Relaxed point defects in Er2Rh3Ga (R-3m)

Each is one defect in a periodic cell, named by the atoms that it adds and removes. Nearby atoms may have rearranged, and its site needn't be the most stable one. Unless it was free, the lattice is the bulk crystal's, which may come from another functional.

One interstitial H atom (Er4Ga2HRh6), relaxed in r2SCAN with the lattice free:
13
Lattice="2.7886 4.8299 0 8.3919 4.8147 0.0508 19.5091 11.2758 -7.7134" pbc="T T T"
Er 25.002 14.541 -7.43
H 21.038 13.609 -6.388
Rh 18.149 12.058 -5.861
Rh 22.393 14.508 -5.821
Rh 23.726 16.816 -5.821
Er 19.543 14.473 -4.354
Ga 16.752 12.864 -3.927
Er 11.132 6.449 -3.505
Rh 6.951 4.042 -2.024
Rh 8.338 6.443 -2.024
Rh 12.536 8.858 -2.011
Er 2.78 1.611 -0.517
Ga 8.36 4.829 -0.066
